Relaxed structures from a DFT study of interstitial H in amorphous In-Ga-Zn oxide (In:Ga:Zn = 1:3:6)

They can include metastable forms and reference structures, such as a clean host or a free molecule. Learned potentials proposed many of the starting structures, and made any amorphous part.

A periodic cell (Ga21HIn7O84Zn42, charge +1), relaxed in HSE06:
155
Lattice="12.4726 0 0 0 12.4726 0 0 0 12.4726" pbc="T T T"
Zn 1.95 2.096 0.094
O 2.799 5.862 0.118
O 5.991 6.092 0.119
O 5.634 11.581 0.098
Ga 10.247 6.241 0.31
Ga 2.483 9.335 0.343
Zn 9.625 11.881 0.374
O 8.142 0.745 0.513
Zn 12.086 8.82 0.582
Ga 8.795 9.08 0.626
O 11.736 10.816 0.72
O 3.61 1.147 0.778
O 10.925 2.682 0.846
O 7.612 3.685 1.393
Zn 11.988 0.943 1.515
Zn 6.835 12.216 1.542
O 1.659 3.418 1.568
O 4.963 3.836 1.595
Zn 6.448 7.597 1.558
In 9.06 2.249 1.727
In 12.109 4.398 1.724
Zn 3.147 4.748 1.652
O 8.353 7.64 1.731
O 10.252 5.441 1.925
O 9.265 10.378 1.916
Zn 2.239 11.608 1.952
Ga 4.481 2.099 2.076
O 1.907 9.583 2.061
O 10.242 0.479 2.26
O 11.461 8.658 2.399
Ga 11.075 10.46 2.418
O 6.041 1.263 2.54
O 1.046 0.485 2.554
Ga 6.49 4.327 2.686
O 5.092 8.336 2.7
O 6.667 10.742 2.689
O 0.631 6.182 2.779
Zn 8.991 6.398 3.06
Ga 5.115 10.088 3.326
O 3.708 11.261 3.313
In 1.305 2.28 3.518
O 12.02 3.424 3.523
O 3.656 5.238 3.528
Zn 8.2 9.965 3.522
O 3.477 2.062 3.642
Ga 11.963 7.385 3.554
O 7.254 5.683 3.671
Zn 2.099 8.829 3.722
Zn 4.626 6.931 3.887
O 8.528 1.935 3.993
Zn 1.973 5.974 4.15
O 11.289 11.1 4.075
Ga 6.695 1.813 4.175
In 9.898 0.169 4.299
O 6.021 3.534 4.354
O 10.58 6.519 4.437
Zn 3.899 0.296 4.486
O 8.124 8.414 4.598
Zn 4.06 3.677 4.746
Zn 11.611 4.801 4.81
O 2.994 7.617 4.843
O 0.463 8.399 4.838
O 8.412 11.335 5.133
O 5.566 10.05 5.205
O 5.727 0.823 5.351
O 1.057 1.994 5.506
Zn 12.076 10.035 5.46
O 5.68 7.081 5.595
Zn 9.613 7.676 5.647
O 0.836 5.491 5.675
Ga 6.684 8.62 5.727
In 6.924 5.307 5.799
Zn 6.672 11.669 5.846
Zn 9.302 2.582 5.86
O 10.282 0.961 6.125
O 10.739 3.888 6.261
Zn 1.378 0.39 6.447
O 10.539 9.193 6.421
O 3.288 12.323 6.35
O 3.398 3.608 6.464
Zn 1.016 7.383 6.541
Zn 3.989 7.247 6.602
Zn 12.209 2.746 6.737
Zn 9.014 10.422 6.746
Zn 4.244 10.627 6.716
O 8.009 3.674 6.771
O 0.357 11.205 6.817
Ga 1.976 4.586 6.9
O 8.569 6.514 6.887
Zn 4.709 1.045 7.121
O 7.567 9.159 7.272
Zn 9.565 4.883 7.441
O 5.78 5.105 7.505
O 2.539 6.328 7.484
O 4.242 8.925 7.515
Zn 11.213 12.414 7.49
O 5.708 11.73 7.589
O 0.072 1.235 7.893
O 0.37 8.555 7.979
Zn 6.672 3.482 8.21
O 0.887 3.864 8.193
Ga 11.134 9.315 8.216
Ga 8.257 7.756 8.302
O 10.098 11.045 8.324
H 4.297 4.316 8.437
O 5.354 2.104 8.524
Zn 1.167 10.586 8.455
O 9.875 8.233 9.034
O 10.178 4.93 9.217
Zn 5.859 5.9 9.242
Ga 4.197 8.848 9.324
O 4.065 4.382 9.393
Zn 2.774 5.909 9.379
Ga 5.945 11.738 9.39
In 1.052 1.921 9.536
Zn 12.103 4.741 9.517
O 7.132 7.281 9.603
O 2.526 9.637 9.649
O 1.257 12.165 9.726
Zn 0.923 8.333 9.921
Ga 4.41 2.593 10.01
O 4.265 7.104 9.952
Zn 9.247 11.655 10.036
O 7.5 12.47 9.954
O 7.053 4.307 10.103
O 1.015 6.273 10.114
O 11.985 9.831 10.118
O 5.478 10.016 10.052
O 4.423 0.068 10.224
Ga 8.903 4.401 10.427
O 12.114 3.06 10.499
Zn 2.874 11.428 10.525
O 2.735 2.281 10.693
Zn 10.245 9.038 10.726
O 9.197 2.691 11.045
O 10.573 0.221 11.155
Zn 7.662 1.498 11.187
In 0.034 11.629 11.385
Ga 10.964 2.078 11.505
O 5.661 2.244 11.463
Zn 7.397 6.957 11.464
O 9.122 10.345 11.621
O 8.903 5.748 11.682
Ga 5.648 9.877 11.901
Ga 4.793 0.612 11.959
Ga 1.16 6.311 11.979
Zn 4.33 6.863 11.951
O 1.154 8.213 12.073
O 0.338 1.09 12.192
Zn 6.381 4.108 12.293
O 4.157 8.826 12.317
O 2.141 11.084 12.318
O 12.034 5.603 12.442
O 10.355 8.065 12.395
O 7.009 8.772 12.389

A periodic cell (Ga21HIn7O84Zn42, charge -1), relaxed in r2SCAN:
155
Lattice="12.4726 0 0 0 12.4726 0 0 0 12.4726" pbc="T T T"
Zn 1.937 2.006 0.092
O 2.696 5.897 0.093
O 7.014 8.569 0.075
O 5.683 11.409 0.157
Ga 10.305 6.227 0.269
Ga 2.462 9.341 0.335
Zn 9.589 11.901 0.335
O 8.114 0.758 0.492
Zn 12.062 8.86 0.579
Ga 8.767 9.095 0.679
O 11.715 10.836 0.683
O 3.532 0.827 0.802
H 5.83 5.931 0.85
O 10.932 2.72 0.858
O 4.653 3.583 1.064
Zn 11.965 0.942 1.536
O 1.578 3.359 1.513
O 7.51 3.719 1.499
Zn 3.114 4.665 1.481
Zn 6.878 12.207 1.562
In 9.015 2.308 1.702
In 12.114 4.413 1.738
Ga 4.455 2.018 1.928
O 10.3 5.514 1.921
O 9.267 10.484 1.881
Zn 2.352 11.701 1.884
Zn 6.591 7.419 2.129
O 1.954 9.661 2.055
O 8.424 7.964 2.163
O 10.221 0.534 2.257
O 11.465 8.735 2.405
Ga 11.078 10.547 2.403
O 1.038 0.462 2.547
O 5.994 1.234 2.527
O 0.65 6.261 2.691
O 5.051 8.452 2.721
Ga 6.848 4.903 2.807
O 6.76 10.837 2.837
Zn 9.267 6.539 3.184
O 3.576 5.262 3.316
O 3.726 11.296 3.342
Ga 5.167 10.165 3.36
In 1.326 2.292 3.462
Zn 8.252 9.8 3.462
O 3.495 2.07 3.553
O 12.056 3.488 3.593
Ga 12.118 7.524 3.56
Zn 2.311 8.894 3.696
Zn 4.61 6.903 3.817
O 8.474 1.945 3.981
Ga 6.621 1.994 4.097
O 8.15 5.288 4.105
Zn 1.971 5.983 4.072
O 11.253 11.149 4.079
O 6.02 3.751 4.227
In 9.82 0.197 4.295
Zn 3.942 0.351 4.478
Zn 4.079 3.767 4.469
O 10.785 6.673 4.514
O 8.209 8.521 4.832
O 0.613 8.559 4.803
Zn 11.593 4.895 4.856
O 3.025 7.58 4.853
O 5.61 10.077 5.233
O 5.717 0.931 5.346
O 8.452 11.392 5.254
O 5.827 7.034 5.404
Zn 12.054 10.067 5.435
O 1.188 2.003 5.475
O 0.845 5.568 5.627
Zn 9.217 2.719 5.736
Zn 9.675 7.618 5.778
Ga 6.667 8.631 5.843
Zn 6.681 11.752 5.764
In 7.106 5.294 5.927
O 10.431 1.132 6.03
O 3.376 3.844 6.218
O 10.764 3.933 6.288
O 3.294 12.171 6.304
Zn 1.433 0.382 6.415
Zn 12.009 2.493 6.351
Zn 1.314 7.541 6.445
O 10.585 9.198 6.462
Zn 4.25 10.483 6.676
O 8.013 3.661 6.84
Zn 4.333 6.894 6.775
Zn 8.984 10.334 6.769
O 0.342 11.269 6.75
Ga 1.881 4.666 6.867
O 8.669 6.487 7.023
Zn 4.711 0.801 7.184
O 4.46 8.765 7.438
O 7.54 9.121 7.428
O 5.637 5.459 7.467
O 2.592 6.346 7.477
Zn 11.217 12.441 7.459
Zn 4.675 3.841 7.642
Zn 9.514 4.71 7.599
O 5.736 11.619 7.581
O 0.09 1.305 7.797
O 0.452 8.637 7.912
Ga 11.169 9.321 8.252
Zn 1.23 10.578 8.311
O 10.13 11.075 8.308
O 4.794 2.132 8.428
O 1.191 3.983 8.416
Ga 8.247 7.685 8.412
O 9.881 8.245 9.078
Ga 4.272 8.755 9.252
In 1.113 1.963 9.434
O 10.156 4.896 9.355
Zn 5.918 5.498 9.449
Zn 2.757 5.697 9.371
Ga 6.008 11.533 9.393
O 2.598 9.615 9.482
Zn 12.107 4.733 9.562
O 7.122 7.038 9.648
O 1.229 12.138 9.62
O 4.202 4.412 9.699
Zn 0.996 8.33 9.831
O 4.169 7.066 9.902
O 7.51 12.402 9.914
Zn 9.262 11.637 10.001
O 0.986 6.317 10.06
O 5.623 9.809 10.073
O 11.97 9.773 10.119
Ga 4.382 2.627 10.154
O 4.463 12.293 10.193
Zn 2.834 11.358 10.416
O 12.127 3.011 10.456
O 7.007 4.168 10.488
Ga 8.847 4.332 10.549
O 2.716 2.118 10.762
Zn 10.221 9.051 10.767
O 10.563 0.175 11.126
Zn 7.635 1.47 11.119
O 9.224 2.615 11.113
In 0.036 11.61 11.326
O 5.644 1.945 11.428
Ga 11.009 2.043 11.517
Zn 7.367 6.893 11.523
O 9.03 10.319 11.622
O 8.88 5.733 11.778
Zn 4.162 6.859 11.816
Ga 4.748 0.366 11.938
Ga 1.095 6.355 11.92
Ga 5.689 9.703 11.953
O 1.106 8.248 12.055
O 0.279 1.059 12.207
O 2.088 11.05 12.205
O 5.79 5.916 12.337
O 4.112 8.78 12.291
Zn 6.274 3.823 12.359
O 12.012 5.542 12.352
O 10.298 8.071 12.451

A periodic cell (Ga21HIn7O84Zn42, charge -1), relaxed in HSE06:
155
Lattice="12.4726 0 0 0 12.4726 0 0 0 12.4726" pbc="T T T"
O 7.03 8.578 0.049
Zn 1.931 2.006 0.082
O 2.7 5.909 0.104
O 5.689 11.415 0.145
Ga 10.318 6.228 0.269
Ga 2.463 9.35 0.325
Zn 9.585 11.892 0.322
O 8.118 0.754 0.493
Zn 12.069 8.871 0.588
Ga 8.777 9.089 0.661
O 11.714 10.846 0.687
O 3.539 0.839 0.791
H 5.823 5.907 0.842
O 10.923 2.717 0.868
O 4.657 3.587 1.076
Zn 11.956 0.938 1.543
O 1.575 3.36 1.51
O 7.522 3.698 1.51
Zn 3.113 4.668 1.489
Zn 6.866 12.21 1.562
In 9.015 2.289 1.701
In 12.114 4.414 1.74
Ga 4.45 2.022 1.927
O 10.309 5.514 1.915
O 9.264 10.477 1.863
Zn 2.345 11.698 1.891
O 1.962 9.668 2.043
Zn 6.597 7.411 2.13
O 8.43 7.961 2.145
O 10.213 0.534 2.273
O 11.469 8.747 2.408
Ga 11.065 10.549 2.399
O 1.039 0.472 2.542
O 5.985 1.235 2.523
O 0.638 6.269 2.702
O 5.07 8.448 2.742
Ga 6.843 4.884 2.81
O 6.758 10.843 2.847
Zn 9.261 6.523 3.174
O 3.566 5.268 3.328
O 3.732 11.288 3.345
Zn 8.243 9.779 3.432
Ga 5.172 10.161 3.365
O 3.491 2.07 3.547
In 1.33 2.29 3.452
O 12.088 3.506 3.589
Ga 12.104 7.529 3.561
Zn 2.281 8.915 3.697
Zn 4.595 6.915 3.845
O 8.468 1.931 3.981
Ga 6.619 1.988 4.088
O 8.134 5.29 4.112
Zn 1.963 6 4.076
O 11.238 11.149 4.072
O 6.016 3.736 4.221
In 9.812 0.19 4.302
Zn 3.94 0.349 4.477
Zn 4.077 3.768 4.466
O 10.775 6.677 4.506
O 3.004 7.601 4.848
O 8.209 8.519 4.818
O 0.597 8.569 4.796
Zn 11.604 4.906 4.858
O 5.619 10.07 5.236
O 5.721 0.926 5.336
O 8.458 11.402 5.273
O 1.178 1.972 5.446
O 5.828 7.031 5.425
Zn 12.041 10.075 5.437
O 0.843 5.588 5.641
Zn 9.217 2.716 5.73
Zn 9.669 7.619 5.774
Ga 6.678 8.625 5.829
Zn 6.681 11.749 5.755
In 7.117 5.293 5.935
O 10.426 1.125 6.025
O 3.356 3.854 6.211
Zn 12.009 2.47 6.33
O 10.771 3.921 6.27
O 3.301 12.172 6.305
Zn 1.439 0.371 6.414
Zn 1.322 7.55 6.441
O 10.579 9.195 6.463
Zn 4.271 10.486 6.68
O 8.018 3.663 6.833
Zn 4.36 6.896 6.82
Zn 8.983 10.33 6.777
O 0.335 11.267 6.758
Ga 1.877 4.686 6.875
O 8.673 6.483 7.024
Zn 4.731 0.798 7.175
O 7.544 9.101 7.416
O 5.65 5.436 7.464
O 2.603 6.347 7.484
O 4.436 8.772 7.458
Zn 11.221 12.444 7.456
Zn 4.642 3.84 7.638
Zn 9.529 4.703 7.584
O 5.747 11.621 7.589
O 0.104 1.305 7.793
O 0.441 8.635 7.913
Ga 11.162 9.313 8.245
Zn 1.185 10.584 8.346
O 10.135 11.071 8.308
O 4.769 2.129 8.421
O 1.18 3.984 8.406
Ga 8.248 7.676 8.411
O 9.877 8.245 9.074
O 10.16 4.88 9.346
Ga 4.253 8.77 9.267
In 1.101 1.975 9.427
Zn 5.952 5.458 9.439
Zn 2.77 5.712 9.38
Ga 6.003 11.54 9.399
O 2.585 9.628 9.492
Zn 12.111 4.728 9.563
O 7.128 7.021 9.642
O 1.208 12.153 9.637
O 4.211 4.41 9.691
Zn 0.995 8.327 9.83
O 4.147 7.089 9.92
O 7.508 12.4 9.914
Zn 9.264 11.637 9.997
Ga 4.372 2.623 10.145
O 0.992 6.317 10.075
O 5.611 9.819 10.076
O 11.979 9.781 10.111
O 4.46 12.293 10.201
Zn 2.818 11.374 10.415
O 12.129 3.004 10.461
O 7.032 4.158 10.502
Ga 8.868 4.327 10.554
O 2.701 2.129 10.743
Zn 10.242 9.042 10.762
O 10.567 0.176 11.128
Zn 7.641 1.471 11.113
O 9.237 2.612 11.111
In 0.031 11.62 11.336
O 5.636 1.951 11.418
Ga 11.014 2.04 11.527
Zn 7.374 6.88 11.519
O 9.047 10.311 11.607
O 8.905 5.737 11.768
Zn 4.166 6.872 11.829
Ga 4.755 0.372 11.937
Ga 1.104 6.362 11.929
Ga 5.696 9.707 11.95
O 1.11 8.25 12.063
O 0.268 1.06 12.215
O 2.081 11.055 12.203
O 5.793 5.92 12.337
O 4.12 8.796 12.306
Zn 6.28 3.819 12.369
O 12.028 5.549 12.37
O 10.312 8.069 12.448

A periodic cell (Ga21HIn7O84Zn42, charge -1), relaxed in r2SCAN:
155
Lattice="12.4726 0 0 0 12.4726 0 0 0 12.4726" pbc="T T T"
O 12.073 5.577 -0.001
Zn 1.927 2.071 0.132
O 2.802 5.776 0.085
Ga 10.314 6.202 0.244
O 5.65 11.505 0.189
O 5.997 6.107 0.333
Zn 9.623 11.867 0.313
Ga 2.477 9.371 0.407
O 8.135 0.718 0.477
Zn 12.088 8.831 0.509
Ga 8.797 9.078 0.567
O 11.739 10.808 0.665
O 3.568 1.02 0.824
O 10.89 2.64 0.784
O 7.578 3.651 1.387
Zn 11.97 0.895 1.484
O 4.901 3.766 1.54
O 1.63 3.406 1.595
Zn 6.89 12.21 1.587
In 9.033 2.22 1.724
In 12.01 4.278 1.722
Zn 3.136 4.749 1.665
O 10.127 5.348 1.827
Zn 6.472 7.484 1.752
O 9.289 10.418 1.813
O 8.365 7.907 2.014
Zn 2.359 11.726 1.964
Ga 4.485 2.022 2.072
O 1.931 9.802 2.092
O 10.242 0.456 2.238
O 11.489 8.648 2.334
Ga 11.086 10.465 2.375
O 1.031 0.483 2.533
O 6.062 1.254 2.586
Ga 6.407 4.361 2.609
H 2.363 7.257 2.627
O 5.114 8.434 2.766
O 6.78 10.799 2.808
O 0.256 5.882 3.006
Zn 8.982 6.331 3.006
Zn 8.19 9.597 3.259
O 3.852 11.432 3.262
O 7.128 5.825 3.445
Ga 5.174 10.178 3.37
In 1.269 2.264 3.521
O 11.87 3.233 3.525
O 3.693 5.291 3.517
O 3.467 2.062 3.637
Ga 11.847 7.392 3.565
Zn 2.109 8.65 3.578
O 8.525 1.936 3.933
Zn 1.962 6.106 3.968
Zn 4.481 7.094 3.969
O 11.245 11.06 4.055
Ga 6.693 1.863 4.233
In 9.874 0.157 4.299
O 6.007 3.593 4.308
O 10.432 6.528 4.406
Zn 3.938 0.339 4.563
Zn 4.032 3.713 4.619
Zn 11.745 4.838 4.712
O 0.438 8.382 4.749
O 8.173 8.621 4.83
O 2.996 7.769 5.172
O 5.564 10.139 5.259
O 5.7 0.904 5.442
Zn 12.099 10.006 5.408
O 8.45 11.562 5.39
O 1.199 2.035 5.542
O 5.776 7.165 5.471
Zn 9.439 2.745 5.626
O 0.959 5.545 5.596
In 6.968 5.411 5.715
Zn 9.626 7.668 5.711
Ga 6.657 8.73 5.873
Zn 6.674 11.743 5.917
O 10.518 1.151 5.993
O 10.874 4.016 6.237
Zn 1.381 0.377 6.424
O 3.383 3.725 6.37
O 8.096 3.842 6.396
Zn 1.366 7.537 6.431
O 10.592 9.181 6.433
O 3.258 12.168 6.359
Zn 12.171 2.677 6.633
Zn 9.03 10.363 6.739
Zn 4.204 10.457 6.726
O 0.348 11.222 6.733
Zn 4.271 6.971 6.808
Ga 1.92 4.677 6.908
O 8.555 6.559 6.933
Zn 4.621 0.812 7.269
Zn 9.501 4.846 7.389
O 5.644 5.479 7.412
O 7.561 9.213 7.438
Zn 11.195 12.431 7.404
O 4.534 8.782 7.546
O 2.606 6.299 7.606
O 5.665 11.629 7.648
Zn 4.766 3.841 7.689
O 0.077 1.234 7.867
O 0.486 8.612 7.905
O 0.941 3.854 8.219
Ga 11.203 9.296 8.211
Zn 1.237 10.562 8.327
O 10.178 11.049 8.312
Ga 8.244 7.739 8.375
O 4.956 2.136 8.491
O 9.922 8.198 9.02
O 10.117 4.857 9.178
Ga 4.309 8.755 9.346
Zn 12.059 4.698 9.439
Zn 5.874 5.657 9.391
Ga 5.994 11.601 9.439
In 1.081 1.909 9.511
Zn 2.841 5.788 9.494
O 2.615 9.587 9.519
O 7.11 7.159 9.631
O 1.288 12.115 9.63
O 4.214 4.439 9.683
Zn 1.024 8.294 9.843
O 7.52 12.434 9.937
Zn 9.272 11.638 9.974
O 1.013 6.267 10.098
O 4.267 7.085 10.082
O 12.03 9.742 10.122
O 5.574 9.904 10.134
Ga 4.394 2.664 10.165
O 4.463 12.407 10.24
Ga 8.848 4.374 10.433
Zn 2.897 11.337 10.434
O 12.104 3.045 10.468
O 6.985 4.356 10.455
Zn 10.266 9.008 10.703
O 2.709 2.211 10.775
O 9.177 2.645 10.998
O 10.589 0.181 11.104
Zn 7.613 1.487 11.159
In 0.085 11.595 11.331
Ga 10.944 2.041 11.445
O 5.644 2.099 11.512
Zn 7.33 6.865 11.503
O 9.109 10.314 11.544
O 8.954 5.789 11.627
Ga 4.758 0.484 11.978
Ga 1.182 6.3 11.957
Zn 4.346 6.84 12.049
Ga 5.658 9.796 11.994
O 1.193 8.198 12.103
O 0.331 1.064 12.169
O 2.137 11.066 12.205
Zn 6.399 4.081 12.308
O 10.334 8.044 12.399
O 7.031 8.679 12.444
O 4.146 8.802 12.408

A periodic cell (Ga21HIn7O84Zn42, charge -1), relaxed in HSE06:
155
Lattice="12.4726 0 0 0 12.4726 0 0 0 12.4726" pbc="T T T"
O 12.095 5.579 0.015
Zn 1.921 2.068 0.11
O 2.807 5.788 0.093
Ga 10.339 6.208 0.244
O 5.652 11.51 0.168
O 5.997 6.129 0.313
Zn 9.621 11.855 0.302
Ga 2.484 9.385 0.395
O 8.141 0.712 0.48
Zn 12.099 8.849 0.53
Ga 8.807 9.072 0.549
O 11.734 10.822 0.677
O 3.582 1.046 0.808
O 10.878 2.648 0.805
O 7.59 3.645 1.41
Zn 11.958 0.889 1.509
O 1.636 3.407 1.586
O 4.925 3.783 1.558
Zn 6.875 12.206 1.578
In 9.029 2.203 1.721
In 12.018 4.288 1.733
Zn 3.141 4.756 1.668
Zn 6.444 7.54 1.676
O 10.155 5.373 1.829
O 9.286 10.405 1.798
O 8.342 7.897 1.991
Zn 2.344 11.716 1.989
Ga 4.491 2.038 2.061
O 1.941 9.802 2.08
O 10.226 0.459 2.262
O 11.486 8.656 2.346
Ga 11.07 10.465 2.378
O 1.028 0.482 2.544
O 6.056 1.251 2.572
Ga 6.436 4.342 2.648
H 2.384 7.252 2.614
O 5.129 8.435 2.777
O 6.779 10.802 2.812
O 0.277 5.892 3.016
Zn 8.985 6.333 3
Zn 8.172 9.57 3.227
O 3.853 11.419 3.269
Ga 5.179 10.179 3.374
In 1.29 2.268 3.489
O 11.908 3.248 3.526
O 3.681 5.285 3.522
O 7.192 5.755 3.527
O 3.473 2.06 3.621
Ga 11.864 7.397 3.566
Zn 2.104 8.636 3.559
O 8.509 1.922 3.94
Zn 1.965 6.098 4.02
Zn 4.486 7.087 3.968
O 11.229 11.061 4.054
Ga 6.679 1.842 4.22
In 9.866 0.15 4.307
O 5.993 3.559 4.315
O 10.446 6.543 4.4
Zn 3.932 0.337 4.557
Zn 4.028 3.707 4.617
Zn 11.733 4.852 4.716
O 0.449 8.394 4.745
O 8.186 8.644 4.828
O 2.988 7.724 5.16
O 5.574 10.129 5.258
O 5.701 0.883 5.428
Zn 12.094 10.011 5.409
O 8.463 11.592 5.429
O 1.199 1.995 5.492
O 5.787 7.158 5.473
Zn 9.377 2.739 5.628
O 0.922 5.545 5.635
In 6.978 5.407 5.747
Zn 9.622 7.665 5.705
Ga 6.667 8.718 5.857
Zn 6.677 11.732 5.914
O 10.512 1.151 5.989
O 10.848 3.986 6.21
Zn 1.404 0.367 6.432
O 3.349 3.733 6.357
O 8.069 3.83 6.448
Zn 1.357 7.531 6.441
O 10.592 9.176 6.43
O 3.27 12.173 6.359
Zn 12.085 2.553 6.459
Zn 9.029 10.349 6.74
Zn 4.224 10.467 6.725
O 0.342 11.225 6.742
Zn 4.266 6.976 6.805
Ga 1.895 4.674 6.928
O 8.569 6.55 6.933
Zn 4.654 0.813 7.257
Zn 9.51 4.825 7.396
O 5.631 5.472 7.406
O 7.562 9.192 7.424
Zn 11.215 12.428 7.419
O 4.499 8.788 7.546
O 2.6 6.298 7.602
Zn 4.717 3.851 7.687
O 5.678 11.631 7.652
O 0.093 1.261 7.834
O 0.471 8.616 7.909
Ga 11.193 9.289 8.202
O 1.028 3.897 8.326
O 10.182 11.045 8.31
Ga 8.248 7.731 8.37
Zn 1.188 10.573 8.366
O 4.929 2.144 8.483
O 9.918 8.205 9.02
O 10.122 4.847 9.185
Ga 4.285 8.763 9.341
Zn 5.881 5.643 9.38
Ga 5.99 11.605 9.441
In 1.079 1.956 9.472
Zn 12.062 4.689 9.459
Zn 2.828 5.776 9.485
O 2.604 9.606 9.523
O 7.118 7.145 9.619
O 1.257 12.147 9.639
O 4.222 4.44 9.692
Zn 1.023 8.301 9.845
O 7.518 12.429 9.936
Zn 9.275 11.638 9.972
O 1.018 6.296 10.121
O 4.249 7.096 10.071
O 12.041 9.762 10.118
O 5.562 9.907 10.121
Ga 4.386 2.664 10.16
O 4.462 12.402 10.242
Ga 8.863 4.369 10.448
Zn 2.873 11.366 10.422
O 12.098 3.024 10.475
O 7.005 4.376 10.483
Zn 10.295 9.008 10.701
O 2.7 2.204 10.753
O 9.185 2.643 11.011
O 10.588 0.181 11.112
Zn 7.619 1.484 11.155
In 0.084 11.617 11.344
Ga 10.951 2.035 11.469
O 5.642 2.1 11.498
Zn 7.348 6.846 11.484
O 9.121 10.304 11.531
O 8.985 5.792 11.629
Ga 4.76 0.493 11.97
Ga 1.193 6.318 11.97
Zn 4.337 6.849 12.027
Ga 5.659 9.804 11.972
O 1.196 8.209 12.122
O 0.308 1.067 12.202
O 2.13 11.074 12.197
Zn 6.402 4.098 12.332
O 10.35 8.048 12.4
O 7.039 8.695 12.419
O 4.155 8.817 12.414

A periodic cell (Ga21HIn7O84Zn42, charge -1), relaxed in r2SCAN:
155
Lattice="12.4726 0 0 0 12.4726 0 0 0 12.4726" pbc="T T T"
Zn 1.928 1.987 0.075
O 2.784 5.856 0.096
O 5.694 11.461 0.238
O 5.988 6.106 0.281
Ga 10.352 6.245 0.257
Ga 2.51 9.342 0.325
Zn 9.633 11.869 0.267
O 8.177 0.737 0.462
Ga 8.822 9.082 0.567
Zn 12.152 8.901 0.65
O 11.718 10.876 0.698
O 3.585 0.987 0.807
O 10.938 2.664 0.848
O 7.63 3.688 1.408
Zn 3.087 4.55 1.415
Zn 11.965 0.861 1.493
O 1.58 3.321 1.514
O 4.93 3.775 1.535
Zn 6.47 7.5 1.618
Zn 6.978 12.216 1.579
In 9.065 2.223 1.738
In 12.081 4.369 1.725
O 9.231 10.451 1.797
Zn 2.309 11.684 1.849
O 10.247 5.48 1.893
Ga 4.499 2.011 2.038
O 8.337 7.921 2.029
O 1.866 9.648 2.015
O 10.243 0.451 2.297
O 11.427 8.759 2.427
Ga 11.012 10.581 2.406
O 6.077 1.256 2.54
O 1.008 0.415 2.563
O 5.207 8.603 2.613
Ga 6.48 4.351 2.652
O 0.562 6.22 2.73
Zn 9.007 6.377 3.038
O 6.863 10.995 3
Zn 8.17 9.6 3.257
Ga 5.226 10.32 3.331
O 3.727 11.339 3.252
O 3.369 4.952 3.42
H 4.143 5.54 3.366
In 1.262 2.243 3.469
Ga 11.929 7.448 3.542
O 3.443 1.978 3.583
O 12 3.451 3.576
O 7.22 5.768 3.586
Zn 2.073 8.88 3.662
O 8.494 1.944 3.986
Zn 1.895 6.046 4.101
Zn 4.761 7.573 4.089
O 11.188 11.089 4.117
Ga 6.657 1.816 4.214
O 5.961 3.562 4.308
In 9.805 0.165 4.352
O 10.549 6.557 4.42
Zn 3.83 0.272 4.541
Zn 4.027 3.474 4.689
O 2.982 7.585 4.711
Zn 11.587 4.873 4.836
O 0.486 8.421 4.826
O 8.195 8.624 4.839
O 5.526 10.092 5.247
O 5.61 0.877 5.399
Zn 12.064 10.041 5.444
O 1.2 2.036 5.497
O 8.425 11.605 5.51
O 5.818 7.209 5.608
O 0.819 5.553 5.669
Zn 9.66 7.675 5.719
Zn 9.281 2.688 5.765
In 7.009 5.395 5.773
Ga 6.727 8.789 5.933
Zn 6.624 11.751 5.9
O 10.494 1.16 6.039
O 10.779 3.959 6.305
Zn 1.38 0.396 6.446
Zn 12.043 2.541 6.421
O 3.367 3.749 6.389
O 3.223 12.156 6.358
Zn 1.206 7.481 6.522
O 10.588 9.189 6.473
O 8.014 3.8 6.591
Zn 4.171 10.46 6.736
Zn 9.047 10.403 6.814
O 0.332 11.245 6.767
Ga 1.871 4.65 6.911
O 8.597 6.554 6.94
Zn 4.362 6.889 6.973
Zn 4.592 0.805 7.253
O 5.659 5.437 7.444
Zn 9.473 4.818 7.5
O 2.582 6.335 7.501
O 4.416 8.768 7.533
O 7.59 9.232 7.503
Zn 11.222 12.448 7.474
O 5.633 11.614 7.636
Zn 4.766 3.802 7.709
O 0.093 1.305 7.83
O 0.479 8.632 7.942
Ga 11.205 9.322 8.251
Zn 1.275 10.589 8.328
O 1.134 3.975 8.428
Ga 8.282 7.726 8.397
O 10.194 11.065 8.351
O 4.966 2.1 8.5
O 9.944 8.195 9.057
O 10.146 4.908 9.256
Zn 5.887 5.61 9.427
Zn 2.776 5.708 9.427
Ga 4.265 8.773 9.351
Ga 5.998 11.599 9.419
In 1.106 1.98 9.469
Zn 12.085 4.74 9.528
O 7.114 7.126 9.61
O 2.603 9.637 9.578
O 1.275 12.157 9.629
O 4.221 4.42 9.695
Zn 1.022 8.335 9.876
O 7.511 12.447 9.932
O 4.22 7.059 9.993
Zn 9.252 11.64 9.982
O 1.011 6.316 10.087
O 12.029 9.777 10.128
O 5.595 9.886 10.096
Ga 4.413 2.636 10.18
O 4.495 12.387 10.276
O 12.121 3.046 10.486
O 7.02 4.341 10.485
Ga 8.882 4.385 10.495
Zn 2.872 11.418 10.459
Zn 10.31 8.998 10.741
O 2.728 2.179 10.766
O 10.577 0.202 11.085
Zn 7.641 1.511 11.144
O 9.212 2.663 11.059
In 0.042 11.605 11.301
O 5.672 2.09 11.53
Ga 10.982 2.052 11.49
Zn 7.354 6.86 11.473
O 9.118 10.308 11.533
O 8.961 5.8 11.699
Ga 1.159 6.341 11.943
Zn 4.354 6.808 11.943
Ga 4.828 0.457 12.005
Ga 5.688 9.788 11.951
O 1.155 8.232 12.082
O 0.301 1.038 12.183
Zn 6.411 4.073 12.333
O 4.169 8.779 12.326
O 2.15 11.084 12.259
O 12.065 5.546 12.396
O 7.064 8.675 12.41
O 10.392 8.085 12.453
